Relaxed crystal structures

Mg2Sc2O5 (P63/mmc), relaxed in r2SCAN:
{"group": "P6_3/mmc", "cell": {"a": 3.362, "c": 22.383}, "sites": [["Mg", "4f", "1/3", "2/3", 0.1315], ["Sc", "2a", 0, 0, 0], ["Sc", "2b", 0, 0, 0.25], ["O", "2c", "1/3", "2/3", 0.25], ["O", "4e", 0, 0, 0.1563], ["O", "4f", "1/3", "2/3", 0.0443]]}

Mg2Sc2O5 (C2/m), relaxed in r2SCAN:
{"group": "C2/m", "cell": {"a": 10.112, "b": 3.072, "c": 7.698, "beta": 122.99}, "sites": [["Sc", "4i", 0.2278, 0, 0.8094], ["Mg", "4i", 0.4094, 0, 0.6101], ["O", "4i", 0.2006, 0, 0.3148], ["O", "4i", 0.3779, 0, 0.1262], ["O", "2c", 0, 0, 0.5]]}

Mg2Sc2O5 (Pbam), relaxed in r2SCAN:
{"group": "Pbam", "cell": {"a": 9.968, "b": 12.883, "c": 2.99}, "sites": [["Mg", "2a", 0, 0, 0], ["Mg", "2d", 0, 0.5, 0.5], ["Sc", "4g", -0.015, 0.2847, 0], ["Sc", "4h", 0.2288, 0.1143, 0.5], ["Mg", "4g", 0.2557, 0.3831, 0], ["O", "4h", 0.3568, 0.4671, 0.5], ["O", "4g", 0.3724, 0.0641, 0], ["O", "4h", 0.3492, 0.2522, 0.5], ["O", "4g", 0.0966, 0.1508, 0], ["O", "4h", 0.1021, 0.3594, 0.5]]}

Mg2Sc2O5 (P-1), relaxed in r2SCAN:
{"group": "P-1", "cell": {"a": 5.29, "b": 6.124, "c": 6.912, "alpha": 76.24, "beta": 105.75, "gamma": 108.48}, "sites": [["Mg", "2i", 0.7182, 0.4548, 0.4067], ["Sc", "2i", 0.5376, 0.7623, 0.0038], ["Sc", "2i", 0.3026, 0.0559, 0.5947], ["Mg", "2i", 0.9086, 0.6395, 0.8114], ["O", "2i", 0.2341, 0.9387, 0.8827], ["O", "2i", 0.0091, 0.2589, 0.4747], ["O", "2i", 0.5647, 0.3574, 0.6992], ["O", "2i", 0.5767, 0.835, 0.6875], ["O", "2i", 0.2149, 0.4649, 0.9157]]}

Mg2Sc2O5 (P-3), relaxed in r2SCAN:
{"group": "P-3", "cell": {"a": 5.269, "c": 12.183}, "sites": [["Sc", "2d", "1/3", "2/3", 0.0318], ["Sc", "2c", 0, 0, 0.1849], ["Sc", "2d", "1/3", "2/3", 0.7904], ["Mg", "6g", 0.3237, -0.0147, 0.4007], ["O", "6g", 0.3569, 0.0318, 0.0981], ["O", "6g", 0.6975, 0.0254, 0.304], ["O", "1b", 0, 0, 0.5], ["O", "2d", "1/3", "2/3", 0.4962]]}

Mg2Sc2O5 (P2/m), relaxed in r2SCAN:
{"group": "P2/m", "cell": {"a": 6.152, "b": 6.142, "c": 21.787, "beta": 97.88}, "sites": [["Sc", "1a", 0, 0, 0], ["Sc", "1d", 0.5, 0, 0], ["Sc", "4o", 0.2991, 0.2507, 0.1019], ["Sc", "2n", 0.1035, 0.5, 0.2055], ["Sc", "2n", 0.5972, 0.5, 0.2044], ["Sc", "4o", 0.8931, 0.2446, 0.3013], ["Sc", "2m", 0.2196, 0, 0.4011], ["Mg", "2n", 0.7754, 0.5, 0.0516], ["Mg", "2m", 0.8236, 0, 0.1511], ["Mg", "2m", 0.3789, 0, 0.2551], ["Mg", "2m", 0.6952, 0, 0.4025], ["Mg", "2n", 0.2118, 0.5, 0.3972], ["Mg", "2n", 0.6823, 0.5, 0.3984], ["Mg", "2l", 0.5, 0.2607, 0.5], ["Mg", "2k", 0, 0.2586, 0.5], ["O", "4o", 0.2518, 0.2342, 0.0039], ["O", "2n", 0.0685, 0.5, 0.1066], ["O", "2n", 0.5353, 0.5, 0.1064], ["O", "2m", 0.0644, 0, 0.0976], ["O", "2m", 0.5304, 0, 0.0976], ["O", "4o", 0.8501, 0.2657, 0.206], ["O", "4o", 0.3481, 0.2663, 0.1999], ["O", "2m", 0.1352, 0, 0.3075], ["O", "2m", 0.6682, 0, 0.3089], ["O", "2n", 0.1173, 0.5, 0.3027], ["O", "2n", 0.677, 0.5, 0.3033], ["O", "4o", 0.4526, 0.2488, 0.4078], ["O", "4o", 0.9559, 0.2478, 0.4027], ["O", "2m", 0.2455, 0, 0.5001], ["O", "2n", 0.2478, 0.5, 0.5007]]}

Mg2Sc2O5 (P-1), relaxed in r2SCAN:
{"group": "P-1", "cell": {"a": 5.272, "b": 5.293, "c": 24.362, "alpha": 90.09, "beta": 89.28, "gamma": 120.59}, "sites": [["O", "1a", 0, 0, 0], ["O", "2i", 0.3122, 0.7051, -0.0012], ["Sc", "2i", 0.0417, 0.3322, 0.0443], ["Sc", "2i", 0.3673, 0.0061, 0.0606], ["O", "2i", 0.7183, 0.0376, 0.1026], ["O", "2i", 0.3323, 0.3339, 0.1008], ["O", "2i", 0.0336, 0.6427, 0.1023], ["Sc", "2i", 0.6967, 0.6736, 0.1354], ["Sc", "2i", 0.0198, 0.3388, 0.1664], ["O", "2i", 0.9978, 0.9733, 0.1998], ["O", "2i", 0.3851, 0.6793, 0.2001], ["O", "2i", 0.6782, 0.3624, 0.2002], ["Sc", "2i", 0.3498, 0.0019, 0.2436], ["Sc", "2i", 0.6804, 0.6697, 0.2558], ["O", "2i", 0.6491, 0.9781, 0.3029], ["O", "2i", 0.3691, 0.3276, 0.303], ["O", "2i", 0.0177, 0.6989, 0.3031], ["Mg", "2i", 0.0155, 0.0122, 0.3515], ["Mg", "2i", 0.3307, 0.6634, 0.3516], ["Mg", "2i", 0.6808, 0.3278, 0.3513], ["O", "2i", 0.3396, 0.0009, 0.4022], ["O", "2i", 0.6725, 0.6678, 0.4014], ["O", "2i", 0.0058, 0.3335, 0.3996], ["Mg", "2i", 0.6675, -0.0026, 0.4505], ["Mg", "2i", 0.3395, 0.3344, 0.4504], ["Mg", "2i", 0.002, 0.6694, 0.4507], ["O", "1b", 0, 0, 0.5], ["O", "2i", 0.331, 0.6652, 0.5]]}

Mg2Sc2O5 (C2/m), relaxed in r2SCAN:
{"group": "C2/m", "cell": {"a": 10.017, "b": 3.073, "c": 15.501, "beta": 122.98}, "sites": [["Mg", "2a", 0, 0, 0], ["Sc", "4i", 0.8278, 0, 0.1092], ["Sc", "4i", 0.3647, 0, 0.2954], ["Mg", "4i", 0.188, 0, 0.4004], ["Mg", "2c", 0, 0, 0.5], ["O", "4i", 0.3955, 0, 0.0435], ["O", "4i", 0.2169, 0, 0.1376], ["O", "4i", 0.9743, 0, 0.2663], ["O", "4i", 0.7937, 0, 0.3584], ["O", "4i", 0.5952, 0, 0.451]]}

Mg2Sc2O5 (Cm), relaxed in r2SCAN:
{"group": "Cm", "cell": {"a": 10.623, "b": 6.143, "c": 25.034, "beta": 94.21}, "sites": [["Sc", "2a", 0.5, 0, 0], ["Sc", "4b", 0.2451, 0.2552, 0.0002], ["Sc", "2a", 0.3476, 0, 0.101], ["Sc", "2a", 0.1979, 0, 0.2023], ["Sc", "4b", 0.9484, 0.2495, 0.2024], ["Sc", "2a", 0.0494, 0, 0.3042], ["Sc", "2a", 0.8996, 0, 0.4054], ["Sc", "4b", 0.6496, 0.2497, 0.4058], ["Sc", "2a", 0.752, 0, 0.5074], ["Sc", "2a", 0.5951, 0, 0.6049], ["Sc", "4b", 0.3537, 0.2535, 0.6099], ["Sc", "2a", 0.4451, 0, 0.7117], ["Mg", "2a", 0.0096, 0, 0.0744], ["Mg", "2a", 0.6855, 0, 0.1275], ["Mg", "2a", 0.7114, 0, 0.2792], ["Mg", "2a", 0.3867, 0, 0.329], ["Mg", "2a", 0.4114, 0, 0.4816], ["Mg", "2a", 0.0905, 0, 0.5333], ["Mg", "4b", 0.1877, 0.2355, 0.7064], ["Mg", "2a", 0.2947, 0, 0.8068], ["Mg", "2a", 0.8009, 0, 0.7988], ["Mg", "4b", 0.5461, 0.2617, 0.8026], ["Mg", "2a", 0.1413, 0, 0.9009], ["Mg", "2a", 0.6456, 0, 0.8967], ["Mg", "4b", 0.3976, 0.2567, 0.8998], ["O", "2a", 0.184, 0, 0.0476], ["O", "4b", 0.9155, 0.2685, 0.0476], ["O", "2a", 0.6712, 0, 0.0454], ["O", "2a", 0.5115, 0, 0.1528], ["O", "4b", 0.7789, 0.2677, 0.1527], ["O", "2a", 0.0235, 0, 0.1561], ["O", "2a", 0.8844, 0, 0.2507], ["O", "4b", 0.6178, 0.2669, 0.2507], ["O", "2a", 0.3728, 0, 0.2474], ["O", "2a", 0.2129, 0, 0.356], ["O", "4b", 0.4805, 0.2676, 0.3557], ["O", "2a", 0.7248, 0, 0.3598], ["O", "2a", 0.5859, 0, 0.4542], ["O", "4b", 0.3196, 0.2673, 0.4537], ["O", "2a", 0.0742, 0, 0.4508], ["O", "2a", 0.9153, 0, 0.5604], ["O", "4b", 0.1834, 0.2676, 0.5582], ["O", "2a", 0.4196, 0, 0.5623], ["O", "2a", 0.2809, 0, 0.6603], ["O", "4b", 0.0202, 0.2806, 0.6571], ["O", "2a", 0.7633, 0, 0.6538], ["O", "2a", 0.1305, 0, 0.759], ["O", "4b", 0.8682, 0.2647, 0.7599], ["O", "2a", 0.6229, 0, 0.7563], ["O", "2a", 0.4709, 0, 0.8549], ["O", "2a", 0.9716, 0, 0.8541], ["O", "4b", 0.221, 0.2479, 0.8548], ["O", "2a", 0.8113, 0, 0.9492], ["O", "4b", 0.0761, 0.2646, 0.9494], ["O", "2a", 0.3213, 0, 0.9516]]}

Mg2Sc2O5 (Cmcm), relaxed in r2SCAN+rVV10:
{"group": "Cmcm", "cell": {"a": 2.95, "b": 9.907, "c": 12.713}, "sites": [["Sc", "4a", 0, 0, 0], ["Mg", "8f", 0, 0.2614, 0.1136], ["Sc", "4c", 0, 0.5115, 0.25], ["O", "4c", 0, 0.1564, 0.25], ["O", "8f", 0, 0.3628, 0.5467], ["O", "8f", 0, 0.0937, 0.6471]]}

Mg2Sc2O5 (P21/c), relaxed in r2SCAN:
{"group": "P2_1/c", "cell": {"a": 5.174, "b": 12.698, "c": 5.889, "beta": 106.49}, "sites": [["Mg", "4e", 0.0045, 0.0018, 0.2533], ["Mg", "4e", 0.4732, 0.607, 0.118], ["Sc", "4e", 0.0232, 0.2457, 0.5054], ["Sc", "4e", 0.4764, 0.6103, 0.6205], ["O", "4e", 0.1814, 0.6468, 0.7947], ["O", "4e", 0.1827, 0.6473, 0.2967], ["O", "4e", 0.2756, 0.0478, 0.5697], ["O", "4e", 0.2794, 0.0449, 0.0689], ["O", "4e", 0.3198, 0.2483, 0.3294]]}
